Relaxed structures from a DFT study of these cases:
- a Se vacancy with added 2 H near the interface of amorphous HfO2 on monolayer WSe2
- a Se vacancy near the interface of amorphous HfO2 on monolayer WSe2

They can include metastable forms and reference structures, such as a clean host or a free molecule. Learned potentials proposed many of the starting structures, and made any amorphous part.

A periodic cell (H10Hf50O104Se31W16, charge +1, net moment 1 μB), relaxed in r2SCAN+rVV10:
211
Lattice="13.1978 0 0 0 11.4296 0 0 0 20.1295" pbc="T T T"
Se 1.898 0.621 1.545
Se 5.265 0.605 1.518
Se 8.642 0.62 1.482
Se 6.894 3.457 1.53
Se 10.271 3.476 1.544
Se 3.574 9.203 1.547
Se 6.962 9.217 1.531
Se 11.885 0.616 1.576
Se 3.629 3.415 1.629
Se 0.311 3.487 1.564
Se 1.975 6.325 1.603
Se 5.235 6.34 1.576
Se 8.576 6.349 1.55
Se 11.896 6.327 1.576
Se 0.321 9.176 1.58
Se 10.248 9.192 1.571
W 7.005 11.18 3.141
W 8.591 2.515 3.169
W 11.88 2.516 3.247
W 6.919 5.368 3.198
W 10.232 5.38 3.216
W 11.878 8.226 3.248
W 5.268 8.315 3.191
W 8.576 8.262 3.219
W 3.547 11.125 3.167
W 10.23 11.108 3.235
W 5.334 2.416 3.26
W 1.917 2.505 3.25
W 0.319 5.373 3.257
W 3.613 5.358 3.253
W 1.977 8.251 3.255
W 0.312 11.083 3.265
H 4.328 1.052 4.073
H 6.116 0.947 4.203
Se 5.277 6.376 4.829
Se 6.908 9.3 4.846
Se 1.962 0.612 4.925
Se 11.863 0.618 4.926
Se 8.582 0.658 4.888
Se 3.639 3.411 4.906
Se 6.967 3.448 4.862
Se 0.305 3.482 4.933
Se 10.204 3.477 4.879
Se 1.971 6.332 4.915
Se 8.561 6.334 4.861
Se 11.857 6.323 4.922
Se 0.32 9.174 4.932
Se 10.219 9.194 4.906
Se 3.653 9.277 4.885
H 5.758 6.76 7.062
O 5.493 3.45 7.274
H 2.76 5.638 7.322
H 8.518 7.012 7.337
H 0.396 0.378 7.538
O 3.529 6.095 7.69
O 0.166 10.871 7.673
O 0.972 2.106 7.753
O 11.017 2.511 7.823
O 6.114 6.368 7.872
O 8.43 7.72 7.99
O 4.057 0.984 8.245
Hf 5.991 1.776 8.184
O 2.867 9.396 8.165
O 7.996 1.382 8.473
O 13.14 5.067 8.464
O 1.071 7.697 8.537
Hf 12.725 3.193 8.621
Hf 5.012 4.752 8.72
O 11.966 8.661 8.902
O 10.716 6.405 9.03
O 6.057 11.166 8.957
Hf 2.425 1.908 9.07
O 3.198 3.814 9.122
Hf 3.015 7.549 9.123
Hf 0.674 9.676 9.101
Hf 10.041 8.271 9.309
O 5.03 8.544 9.344
Hf 4.099 10.499 9.274
Hf 9.971 2.032 9.363
Hf 6.858 7.5 9.476
O 8.807 3.759 9.608
Hf 12.77 6.71 9.557
O 9.908 11.226 9.718
O 5.815 2.947 9.751
O 8.142 9.206 9.844
O 2.122 11.41 9.768
Hf 7.848 11.233 9.887
O 0.875 2.94 10.228
O 6.512 5.512 10.153
O 4.085 6.042 10.22
O 11.785 1.35 10.287
O 11.339 3.659 10.319
Hf 9.957 5.2 10.604
O 1.651 6.259 10.6
O 2.283 9.052 10.602
O 8.822 7.036 10.726
O 13.093 10.595 10.915
Hf 7.355 3.33 11.036
Hf 2.389 4.384 10.994
O 8.415 1.456 11.101
O 3.202 2.099 11.103
O 13.143 8.043 11.191
O 10.516 8.985 11.215
O 4.283 10.778 11.346
O 11.609 6.079 11.399
Hf 11.199 11.11 11.354
O 6.411 7.85 11.574
O 7.083 10.505 11.68
Hf 12.669 2.662 11.816
Hf 1.744 11.024 11.816
Hf 5.254 6.07 11.89
O 8.903 4.339 12.128
Hf 1.735 7.761 12.129
Hf 8.468 8.747 12.069
O 6.312 1.919 12.297
Hf 4.407 1.306 12.429
O 0.908 4.254 12.385
O 3.794 4.669 12.384
O 3.837 7.809 12.438
O 6.386 4.465 12.499
Hf 5.287 9.375 12.584
O 0.79 1.26 12.653
Hf 11.716 7.667 12.658
O 11.286 1.245 12.751
O 9.388 10.67 12.874
Hf 7.659 0.525 13.124
O 1.389 9.524 13.151
O 2.974 0.177 13.363
O 11.817 3.717 13.355
O 9.759 8.052 13.503
O 0.459 7.131 13.616
O 5.621 11.301 13.606
O 7.156 8.939 13.699
O 11.921 9.549 13.654
O 8.575 2.253 13.801
Hf 7.867 4.228 13.938
O 3.705 2.486 13.993
Hf 0.072 5.064 14.143
O 8 6.231 14.086
O 5.233 6.304 14.051
O 11.468 6.204 14.158
Hf 10.555 2.407 14.253
Hf 4.271 4.37 14.438
Hf 1.891 1.537 14.468
O 2.663 5.61 14.577
O 4.797 9.003 14.608
O 0.719 3.143 14.85
Hf 10.241 10.041 14.781
Hf 0.35 9.412 15.04
O 6.239 3.878 15.06
O 9.628 4.266 15.145
Hf 6.645 7.531 15.07
O 7.722 11.336 15.106
Hf 9.772 6.498 15.153
O 10.229 0.659 15.306
Hf 3.493 7.3 15.253
O 1.23 11.245 15.442
Hf 5.641 10.729 15.538
O 2.06 8.604 15.787
O 10.171 8.354 15.937
O 11.945 10.311 16.026
O 11.525 2.597 16.106
O 13.168 5.194 16.171
O 7.954 6.836 16.427
O 5.193 7.1 16.393
O 2.308 2.076 16.487
O 4.228 4.002 16.541
O 6.082 1.136 16.617
O 6.682 9.329 16.567
O 12.887 8.014 16.849
O 4.025 11.064 16.795
Hf 8.328 0.773 16.923
O 8.144 2.86 16.866
Hf 0.256 3.223 16.908
Hf 11.416 0.576 17.142
Hf 6.204 3.379 17.051
O 10.211 5.845 17.106
O 2.947 6.577 17.071
O 9.629 10.6 17.17
Hf 10.111 3.725 17.259
Hf 1.956 0.14 17.407
O 0.102 1.185 17.606
Hf 1.687 8.004 17.837
Hf 10.827 8.903 17.791
Hf 12.381 6.128 17.919
O 9.98 1.687 17.997
O 6.464 5.119 18.037
Hf 3.225 3.107 18.091
O 11.911 4.1 18.178
Hf 4.744 6.452 18.206
Hf 8.179 6.419 18.303
O 1.406 9.949 18.336
Hf 5.096 0.489 18.393
O 1.43 3.753 18.396
O 7.318 0.038 18.517
Hf 7.093 9.409 18.513
O 8.877 8.357 18.599
O 5.244 2.564 18.65
O 11.758 10.542 18.71
O 3.131 1.113 18.794
O 9.013 4.561 18.931
O 0.815 6.614 18.9
O 6.461 7.479 18.895
O 3.625 8.068 18.915
H 12.707 10.414 18.908
O 11.288 7.418 18.96
H 4.137 8.901 19.119
O 3.633 4.961 19.161
H 2.709 5.278 19.234
O 5.274 10.077 19.152
H 8.446 3.956 19.426

A periodic cell (H10Hf50O104Se31W16, charge -1, net moment 1 μB), relaxed in r2SCAN+rVV10:
211
Lattice="13.1978 0 0 0 11.4296 0 0 0 20.1295" pbc="T T T"
Se 5.292 0.62 1.516
Se 8.663 0.625 1.484
Se 3.563 3.454 1.549
Se 6.925 3.451 1.496
Se 10.268 3.466 1.545
Se 5.242 6.323 1.546
Se 8.597 6.336 1.52
Se 6.976 9.17 1.496
Se 1.92 0.628 1.554
Se 11.908 0.623 1.583
Se 0.309 3.491 1.563
Se 1.973 6.349 1.598
Se 11.908 6.329 1.573
Se 0.346 9.191 1.59
Se 3.602 9.234 1.575
Se 10.277 9.195 1.562
W 7.014 11.081 3.142
W 1.935 2.52 3.235
W 5.221 2.509 3.156
W 8.594 2.498 3.17
W 11.88 2.527 3.245
W 3.608 5.351 3.218
W 6.937 5.354 3.16
W 10.24 5.375 3.203
W 8.598 8.24 3.193
W 11.896 8.228 3.243
W 5.298 8.278 3.172
W 10.246 11.104 3.224
W 3.607 11.178 3.179
W 0.323 5.38 3.252
W 2.005 8.261 3.257
W 0.338 11.097 3.266
H 4.543 1.058 4.126
H 6.041 0.23 4.394
Se 6.913 3.405 4.799
Se 5.293 6.343 4.798
Se 8.564 6.315 4.838
Se 6.942 9.216 4.84
Se 2.01 0.629 4.921
Se 8.572 0.625 4.864
Se 11.875 0.623 4.918
Se 3.62 3.431 4.884
Se 0.311 3.484 4.921
Se 10.198 3.476 4.871
Se 1.987 6.337 4.897
Se 11.861 6.324 4.912
Se 0.345 9.184 4.925
Se 10.23 9.188 4.891
Se 3.704 9.288 4.871
H 2.921 5.831 7.044
H 5.859 6.684 7.016
O 5.465 3.456 7.291
H 8.503 7.086 7.286
H 0.392 0.379 7.504
O 3.553 6.127 7.716
O 0.148 10.891 7.714
O 0.978 2.108 7.768
O 11.01 2.521 7.833
O 6.158 6.345 7.875
O 8.427 7.747 7.99
Hf 5.996 1.778 8.153
O 2.845 9.408 8.196
O 4.064 0.986 8.267
O 7.998 1.389 8.487
O 13.129 5.066 8.504
O 1.063 7.699 8.55
Hf 12.726 3.188 8.614
Hf 5.01 4.753 8.719
O 11.962 8.668 8.916
O 10.711 6.411 9.04
O 6.061 11.167 8.955
Hf 2.428 1.911 9.075
O 3.201 3.813 9.146
Hf 3.006 7.548 9.122
Hf 0.679 9.685 9.105
Hf 10.037 8.277 9.304
O 5.032 8.55 9.344
Hf 4.103 10.503 9.281
Hf 9.966 2.037 9.363
Hf 6.856 7.501 9.467
O 8.799 3.762 9.616
Hf 12.764 6.718 9.567
O 5.827 2.937 9.743
O 9.901 11.23 9.721
O 2.125 11.417 9.788
O 8.138 9.212 9.857
Hf 7.84 11.24 9.893
O 0.872 2.94 10.234
O 6.502 5.516 10.169
O 4.08 6.059 10.223
O 11.79 1.347 10.275
O 11.326 3.653 10.332
Hf 9.95 5.202 10.607
O 1.646 6.264 10.613
O 2.272 9.059 10.628
O 8.812 7.038 10.723
O 13.085 10.593 10.927
Hf 7.345 3.326 11.039
Hf 2.384 4.389 10.995
O 8.407 1.457 11.113
O 3.201 2.103 11.117
O 13.135 8.042 11.206
O 10.509 8.989 11.219
Hf 11.192 11.115 11.348
O 11.599 6.078 11.409
O 4.294 10.777 11.354
O 6.407 7.855 11.58
O 7.074 10.509 11.69
Hf 12.665 2.662 11.809
Hf 1.732 11.013 11.828
Hf 5.251 6.076 11.894
O 8.893 4.349 12.133
Hf 1.732 7.762 12.142
Hf 8.462 8.749 12.069
O 6.302 1.916 12.305
Hf 4.4 1.3 12.436
O 0.9 4.251 12.384
O 3.79 4.675 12.383
O 6.374 4.461 12.505
O 3.834 7.815 12.458
Hf 5.29 9.378 12.603
O 0.78 1.255 12.656
O 11.273 1.254 12.733
Hf 11.71 7.668 12.667
O 9.38 10.67 12.88
Hf 7.651 0.524 13.137
O 1.377 9.517 13.164
O 11.806 3.72 13.346
O 2.967 0.17 13.369
O 9.751 8.05 13.503
O 0.45 7.122 13.62
O 5.615 11.3 13.629
O 7.16 8.94 13.707
O 11.915 9.541 13.673
O 8.566 2.257 13.8
Hf 7.857 4.231 13.944
O 3.695 2.484 13.995
Hf 0.059 5.06 14.137
O 7.99 6.232 14.097
O 5.237 6.306 14.058
Hf 10.546 2.412 14.247
O 11.457 6.202 14.159
Hf 4.269 4.368 14.439
Hf 1.881 1.531 14.473
O 2.664 5.61 14.572
O 4.806 9.004 14.624
O 0.704 3.135 14.837
Hf 10.23 10.041 14.79
O 6.232 3.875 15.064
O 9.618 4.266 15.139
Hf 6.648 7.541 15.095
Hf 0.339 9.396 15.068
O 7.717 11.355 15.119
Hf 9.763 6.495 15.161
O 10.259 0.654 15.273
Hf 3.501 7.299 15.252
O 1.214 11.246 15.445
Hf 5.633 10.733 15.573
O 2.081 8.615 15.773
O 10.166 8.349 15.941
O 11.933 10.297 16.047
O 11.512 2.603 16.097
O 13.165 5.187 16.156
O 7.956 6.83 16.442
O 5.194 7.1 16.401
O 2.29 2.082 16.483
O 4.217 3.989 16.532
O 6.071 1.133 16.647
O 6.688 9.34 16.59
O 12.916 8.005 16.8
O 4.011 11.075 16.807
Hf 8.303 0.779 16.95
O 8.13 2.863 16.854
Hf 0.249 3.218 16.9
Hf 11.406 0.582 17.129
Hf 6.193 3.39 17.066
O 10.22 5.838 17.092
O 2.949 6.578 17.059
O 9.611 10.61 17.133
Hf 10.099 3.729 17.26
Hf 1.952 0.144 17.412
O 0.087 1.189 17.599
Hf 1.69 8.006 17.826
Hf 10.799 8.916 17.799
Hf 12.384 6.125 17.901
O 9.966 1.686 17.982
O 6.451 5.131 18.033
Hf 3.212 3.119 18.102
O 11.905 4.099 18.163
Hf 4.736 6.47 18.225
Hf 8.165 6.424 18.333
O 1.39 9.948 18.305
Hf 5.083 0.502 18.443
O 1.415 3.77 18.375
O 7.313 0.048 18.543
O 8.876 8.366 18.587
Hf 7.082 9.422 18.565
O 5.228 2.584 18.652
O 11.706 10.566 18.712
O 3.116 1.127 18.789
O 9.006 4.565 18.913
O 0.815 6.611 18.87
O 11.299 7.426 18.925
O 6.46 7.485 18.887
O 3.61 8.083 18.894
H 12.631 10.455 18.994
O 3.619 4.978 19.129
H 4.108 8.913 19.137
O 5.251 10.069 19.121
H 2.702 5.296 19.255
H 8.508 3.988 19.51

A periodic cell (H10Hf50O104Se31W16, charge -2), relaxed in r2SCAN+rVV10:
211
Lattice="13.1978 0 0 0 11.4296 0 0 0 20.1295" pbc="T T T"
Se 5.192 0.627 1.507
Se 8.614 0.638 1.482
Se 6.932 3.488 1.45
Se 10.262 3.489 1.533
Se 5.192 6.327 1.537
Se 8.563 6.375 1.501
Se 6.919 9.223 1.502
Se 1.869 0.637 1.571
Se 11.86 0.635 1.601
Se 3.536 3.438 1.564
Se 0.297 3.482 1.588
Se 1.928 6.328 1.605
Se 11.878 6.344 1.568
Se 0.292 9.2 1.593
Se 3.534 9.184 1.556
Se 10.228 9.221 1.568
W 5.28 2.542 3.123
W 8.575 2.54 3.138
W 6.911 5.378 3.132
W 6.922 11.16 3.103
W 3.574 5.334 3.22
W 10.207 5.4 3.192
W 11.845 8.238 3.246
W 5.234 8.283 3.159
W 8.54 8.274 3.184
W 3.539 11.079 3.212
W 10.185 11.123 3.23
W 1.924 2.51 3.266
W 11.849 2.542 3.255
W 0.281 5.376 3.261
W 1.944 8.239 3.259
W 0.289 11.098 3.279
H 5.945 1.059 4.041
H 4.558 0.161 4.454
Se 6.921 3.467 4.786
Se 5.265 6.348 4.783
Se 8.52 6.351 4.824
Se 6.853 9.303 4.817
Se 1.968 0.606 4.932
Se 11.818 0.634 4.926
Se 8.484 0.661 4.854
Se 3.655 3.383 4.875
Se 0.282 3.483 4.938
Se 10.159 3.501 4.86
Se 1.949 6.313 4.905
Se 11.816 6.335 4.914
Se 0.29 9.179 4.93
Se 3.626 9.197 4.89
Se 10.166 9.206 4.888
H 2.997 5.861 6.989
H 5.912 6.687 7.002
O 5.513 3.462 7.297
H 8.524 7.118 7.275
H 0.43 0.356 7.48
O 3.581 6.122 7.72
O 0.178 10.877 7.716
O 1.011 2.083 7.762
O 11.008 2.553 7.81
O 6.192 6.358 7.873
O 8.462 7.752 8.007
Hf 6.027 1.778 8.147
O 2.876 9.399 8.201
O 4.1 0.979 8.27
O 8.023 1.397 8.497
O 13.149 5.038 8.528
O 1.09 7.686 8.545
Hf 12.75 3.151 8.592
Hf 5.047 4.759 8.71
O 11.99 8.661 8.921
O 6.092 11.166 8.97
Hf 2.461 1.903 9.07
O 3.245 3.802 9.138
O 10.742 6.399 9.06
Hf 3.031 7.538 9.118
Hf 0.712 9.672 9.1
Hf 9.989 2.055 9.344
Hf 10.072 8.264 9.319
Hf 4.131 10.498 9.287
O 5.065 8.547 9.359
Hf 6.887 7.51 9.472
O 8.82 3.774 9.629
Hf 12.8 6.699 9.57
O 5.861 2.938 9.746
O 9.925 11.259 9.703
O 2.161 11.409 9.792
O 8.18 9.219 9.88
Hf 7.863 11.248 9.904
O 11.881 1.35 10.162
O 0.918 2.946 10.214
O 6.528 5.535 10.167
O 4.099 6.048 10.229
O 11.339 3.637 10.334
Hf 9.98 5.196 10.633
O 1.67 6.253 10.607
O 2.304 9.045 10.625
O 8.859 7.041 10.749
O 13.118 10.581 10.916
Hf 7.37 3.323 11.047
Hf 2.43 4.384 10.98
O 8.414 1.459 11.123
O 3.237 2.102 11.117
O 13.167 8.033 11.206
O 10.551 9.008 11.23
Hf 11.238 11.146 11.281
O 11.64 6.062 11.423
O 4.313 10.773 11.363
O 6.446 7.86 11.596
O 7.091 10.515 11.701
Hf 12.709 2.67 11.769
Hf 1.764 10.988 11.836
Hf 5.283 6.081 11.897
Hf 1.769 7.75 12.144
Hf 8.5 8.769 12.083
O 8.929 4.332 12.158
O 6.324 1.932 12.345
O 0.945 4.231 12.373
O 3.835 4.66 12.378
Hf 4.418 1.302 12.451
O 6.421 4.48 12.501
O 3.871 7.811 12.467
O 0.788 1.232 12.639
O 11.257 1.31 12.596
Hf 5.329 9.385 12.609
Hf 11.75 7.663 12.672
O 9.391 10.66 12.899
Hf 7.669 0.525 13.164
O 1.418 9.491 13.161
O 11.831 3.726 13.309
O 2.984 0.167 13.375
O 9.791 8.062 13.528
O 0.477 7.095 13.599
O 5.626 11.296 13.638
O 7.212 8.954 13.728
O 11.983 9.495 13.736
O 8.613 2.247 13.828
O 3.695 2.481 14.003
Hf 7.873 4.219 13.963
Hf 0.082 5.047 14.114
O 8.01 6.224 14.127
O 5.268 6.301 14.065
Hf 10.596 2.405 14.203
O 11.475 6.199 14.167
Hf 4.264 4.367 14.438
Hf 1.874 1.514 14.474
O 2.673 5.622 14.534
O 4.862 9.004 14.622
O 0.684 3.1 14.813
Hf 10.286 9.981 14.789
O 10.569 0.573 15.079
O 6.226 3.856 15.059
O 9.635 4.267 15.15
Hf 6.669 7.553 15.107
Hf 0.38 9.331 15.126
O 7.686 0.03 15.154
Hf 9.784 6.486 15.182
Hf 3.54 7.308 15.227
O 1.185 11.249 15.445
Hf 5.619 10.755 15.599
O 2.222 8.693 15.755
O 10.18 8.316 16.001
O 11.491 2.612 16.087
O 13.179 5.139 16.119
O 11.96 10.152 16.197
O 5.211 7.119 16.407
O 2.271 2.086 16.481
O 4.198 4.003 16.536
O 7.958 6.853 16.474
O 13.153 7.836 16.611
O 6.665 9.386 16.639
O 6.034 1.149 16.709
O 3.991 11.098 16.812
O 8.094 2.88 16.872
Hf 0.23 3.203 16.891
O 9.562 10.67 16.946
Hf 11.405 0.577 17.04
Hf 8.225 0.795 17.037
O 2.962 6.544 17.013
Hf 6.157 3.381 17.068
O 10.216 5.84 17.111
Hf 10.091 3.736 17.255
Hf 1.918 0.13 17.408
O 0.058 1.172 17.589
Hf 12.41 6.159 17.812
Hf 1.723 7.973 17.794
O 9.944 1.666 17.915
Hf 10.61 9.003 17.875
O 6.438 5.125 18.03
Hf 3.172 3.122 18.109
O 11.902 4.121 18.127
Hf 4.709 6.432 18.21
O 1.383 9.91 18.251
O 1.376 3.755 18.378
Hf 8.114 6.412 18.361
Hf 5.022 0.522 18.493
O 7.269 0.035 18.615
O 8.801 8.401 18.642
O 5.183 2.603 18.668
Hf 6.963 9.412 18.651
O 3.067 1.131 18.794
O 0.814 6.592 18.837
O 11.396 7.543 18.817
O 11.457 10.687 18.765
O 8.989 4.569 18.912
O 6.412 7.46 18.907
O 3.608 8.036 18.89
O 3.574 4.972 19.13
O 5.146 10.068 19.134
H 4.079 8.876 19.151
H 2.666 5.299 19.294
H 12.287 10.62 19.257
H 8.516 4.001 19.54

A periodic cell (H10Hf50O104Se31W16, charge +2), relaxed in r2SCAN+rVV10:
211
Lattice="13.1978 0 0 0 11.4296 0 0 0 20.1295" pbc="T T T"
Se 5.279 0.612 1.42
Se 8.614 0.558 1.51
Se 6.917 3.444 1.493
Se 10.283 3.431 1.548
Se 5.253 6.305 1.55
Se 8.604 6.327 1.543
Se 6.981 9.198 1.525
Se 1.972 0.555 1.579
Se 11.905 0.573 1.596
Se 0.348 3.436 1.582
Se 3.632 3.423 1.556
Se 1.99 6.307 1.605
Se 11.922 6.289 1.593
Se 0.34 9.154 1.596
Se 3.592 9.209 1.556
Se 10.272 9.167 1.583
W 5.296 2.426 3.148
W 6.884 11.127 3.133
W 2.017 2.462 3.239
W 8.577 2.471 3.158
W 3.637 5.325 3.237
W 6.937 5.345 3.18
W 10.246 5.34 3.216
W 8.595 8.233 3.221
W 5.289 8.27 3.163
W 3.716 11.114 3.174
W 11.895 2.478 3.254
W 0.347 5.339 3.262
W 2.002 8.226 3.262
W 11.898 8.193 3.263
W 0.345 11.047 3.284
W 10.233 11.067 3.252
H 5.317 0.623 4.083
Se 6.938 3.393 4.803
Se 5.3 6.341 4.816
Se 6.903 9.244 4.838
Se 2.074 0.573 4.902
Se 8.504 0.608 4.858
Se 11.878 0.588 4.937
Se 0.355 3.429 4.915
Se 3.689 3.371 4.879
Se 10.2 3.429 4.872
Se 1.999 6.299 4.907
Se 8.572 6.295 4.855
Se 11.877 6.277 4.925
Se 0.347 9.142 4.948
Se 3.703 9.233 4.867
Se 10.231 9.159 4.921
H 3.608 0.862 7.016
H 5.747 6.787 7.06
O 5.526 3.491 7.277
H 2.721 5.422 7.276
H 8.497 7.016 7.328
H 0.348 0.316 7.551
O 3.468 5.918 7.637
O 0.134 10.811 7.703
O 0.939 2.085 7.771
O 11.003 2.516 7.847
O 3.988 1.008 7.901
O 6.007 6.438 7.925
O 3.274 9.236 7.917
O 8.396 7.718 7.986
Hf 6.102 1.821 8.137
O 8.03 1.359 8.428
O 13.15 5.072 8.423
O 1.055 7.745 8.462
Hf 12.696 3.208 8.619
Hf 4.995 4.746 8.735
Hf 2.998 7.53 8.919
O 11.906 8.664 8.861
O 10.687 6.399 8.993
Hf 2.353 1.904 9.1
O 5.935 11.352 9.076
O 3.248 3.721 9.229
Hf 0.532 9.659 9.203
Hf 9.999 8.27 9.3
Hf 4.12 10.357 9.306
Hf 9.968 2.028 9.401
Hf 12.742 6.714 9.496
Hf 6.876 7.493 9.518
O 5.159 8.596 9.535
O 8.806 3.77 9.617
O 2.171 11.333 9.609
O 5.832 2.903 9.734
O 8.121 9.228 9.839
O 9.892 11.25 9.784
Hf 7.831 11.249 9.916
O 0.886 2.946 10.229
O 6.462 5.483 10.162
O 4.005 6.079 10.179
O 11.753 1.387 10.338
O 11.37 3.71 10.321
O 2.385 9.006 10.365
Hf 9.961 5.214 10.595
O 1.535 6.272 10.57
O 8.819 7.043 10.716
O 13.148 10.729 10.919
Hf 2.321 4.486 10.978
O 8.395 1.485 11.077
O 3.107 1.761 11.103
Hf 7.337 3.372 11.055
O 13.157 8.18 11.055
O 10.502 9.001 11.197
O 11.635 6.16 11.333
O 4.223 10.718 11.401
Hf 11.207 11.122 11.431
O 6.461 7.804 11.647
O 7.083 10.514 11.693
Hf 1.843 11.268 11.737
Hf 12.652 2.716 11.849
Hf 5.201 6.088 11.873
Hf 1.759 7.856 11.992
O 8.895 4.377 12.122
Hf 8.468 8.758 12.104
O 6.337 1.953 12.316
O 3.756 4.67 12.347
O 0.889 4.287 12.389
O 3.819 7.817 12.4
Hf 4.458 1.288 12.472
O 6.362 4.499 12.518
Hf 11.736 7.724 12.61
Hf 5.287 9.357 12.582
O 0.815 1.354 12.673
O 11.309 1.28 12.788
O 9.389 10.698 12.883
O 1.48 9.657 12.98
Hf 7.678 0.544 13.151
O 2.996 0.248 13.412
O 11.823 3.768 13.384
O 0.493 7.21 13.478
O 9.799 8.098 13.509
O 11.935 9.673 13.478
O 5.63 11.312 13.598
O 7.157 8.966 13.735
O 8.576 2.287 13.792
Hf 7.869 4.268 13.944
O 3.762 2.548 13.969
O 5.201 6.334 14.022
O 8.025 6.268 14.089
O 11.508 6.276 14.135
Hf 0.104 5.143 14.184
Hf 10.554 2.447 14.276
Hf 4.286 4.43 14.45
Hf 1.945 1.658 14.479
O 2.625 5.632 14.563
O 4.741 9.028 14.588
Hf 0.456 9.642 14.782
Hf 10.284 10.057 14.801
O 0.737 3.231 14.875
O 6.249 3.937 15.078
O 9.63 4.289 15.14
Hf 6.634 7.539 15.082
O 7.705 11.351 15.114
Hf 9.803 6.515 15.168
Hf 3.418 7.342 15.235
O 10.203 0.682 15.3
O 1.307 11.344 15.392
Hf 5.626 10.741 15.539
O 1.867 8.575 15.724
O 10.226 8.358 15.948
O 12.049 10.377 15.867
O 11.522 2.604 16.107
O 13.11 5.241 16.223
O 7.952 6.857 16.431
O 5.135 7.096 16.357
O 2.336 2.116 16.486
O 4.225 4.048 16.54
O 6.065 1.143 16.618
O 6.639 9.317 16.553
O 4.012 11.068 16.792
Hf 8.35 0.759 16.923
O 8.143 2.844 16.863
Hf 0.228 3.259 16.924
O 2.875 6.641 17.044
Hf 11.432 0.547 17.115
Hf 6.206 3.393 17.056
O 10.189 5.833 17.115
O 12.707 7.963 17.143
O 9.701 10.568 17.1
Hf 10.092 3.713 17.275
Hf 1.963 0.166 17.405
O 0.114 1.19 17.572
Hf 1.564 8.002 17.84
Hf 10.821 8.813 17.862
O 9.992 1.654 17.983
O 6.452 5.135 18.026
Hf 3.217 3.138 18.095
Hf 12.326 6.094 18.09
O 11.877 4.046 18.219
Hf 4.699 6.479 18.184
Hf 8.167 6.418 18.312
O 1.39 9.963 18.305
Hf 5.088 0.506 18.392
O 1.411 3.754 18.41
O 7.33 0.01 18.494
Hf 7.037 9.395 18.51
O 5.231 2.585 18.648
O 8.822 8.372 18.601
O 11.798 10.485 18.645
O 3.123 1.132 18.787
H 12.756 10.358 18.814
O 8.986 4.546 18.933
O 6.416 7.472 18.891
O 3.562 8.067 18.913
O 0.816 6.59 18.985
O 3.59 5.005 19.138
O 11.107 7.292 19.097
H 4.056 8.902 19.122
O 5.24 10.092 19.144
H 2.665 5.322 19.224
H 8.42 3.95 19.44
